Relaxed structures: Pmmn CuTe(001) on R-3m CdCl2(0001)

2 cells of CuTe(001) on 2 of CdCl2(0001), with [010] along [1-210]; the film is strained by +4.1% and −3.6% in the plane and −0.4% along its normal. The learned potential PET-MAD placed the film on the substrate, for up to three pairs of terminations. DFT then relaxed up to 6 Å on each side of the interface, with the rest of the substrate held and the rest of the film rigid, and the same atoms of each slab alone.

The interface (8 Cd, 16 Cl, 8 Cu and 8 Te atoms), relaxed in r2SCAN+rVV10:
40
Lattice="3.8401 0 0 0 6.6513 0 0 0 48" pbc="T T F"
Cl 1.917 1.107 6.772
Cl 3.837 4.432 6.772
Cd 1.918 3.325 8.216
Cd 3.838 6.651 8.216
Cl 3.838 2.217 9.651
Cl 1.918 5.542 9.651
Cl 0 0 12.613
Cl 1.92 3.326 12.613
Cd 0 2.217 14.052
Cd 1.92 5.543 14.052
Cl 1.92 1.109 15.492
Cl 0 4.434 15.492
Cl 0 2.217 18.405
Cl 1.92 5.543 18.405
Cd 1.92 1.109 19.844
Cd 0 4.434 19.844
Cl 0 0 21.284
Cl 1.92 3.326 21.284
Cl 1.919 1.069 24.231
Cl 3.838 4.425 24.217
Cd 1.919 3.306 25.633
Cd 3.839 6.62 25.679
Cl 3.84 2.199 27.062
Cl 1.918 5.506 27.117
Te 3.818 0.493 30.466
Te 3.818 3.834 30.467
Cu 1.898 0.5 32.182
Cu 1.898 3.826 32.184
Cu 3.818 2.163 32.548
Cu 3.818 5.488 32.554
Te 1.898 2.163 34.264
Te 1.898 5.489 34.267
Te 3.817 0.501 37.444
Te 3.817 3.827 37.444
Cu 1.898 0.505 39.168
Cu 1.898 3.83 39.168
Cu 3.816 2.164 39.533
Cu 3.816 5.489 39.533
Te 1.895 2.162 41.268
Te 1.895 5.487 41.268

The strained slab of Pmmn CuTe(001) alone (8 Cu and 8 Te atoms), relaxed in r2SCAN+rVV10:
16
Lattice="3.8401 0 0 0 6.6513 0 0 0 24" pbc="T T F"
Te 3.815 0.495 6.612
Te 3.815 3.821 6.611
Cu 1.895 0.495 8.33
Cu 1.895 3.821 8.329
Cu 3.815 2.159 8.698
Cu 3.815 5.484 8.698
Te 1.895 2.159 10.411
Te 1.895 5.484 10.411
Te 3.818 0.501 13.566
Te 3.818 3.827 13.566
Cu 1.9 0.505 15.29
Cu 1.9 3.83 15.29
Cu 3.817 2.164 15.655
Cu 3.817 5.489 15.655
Te 1.896 2.162 17.39
Te 1.896 5.488 17.39
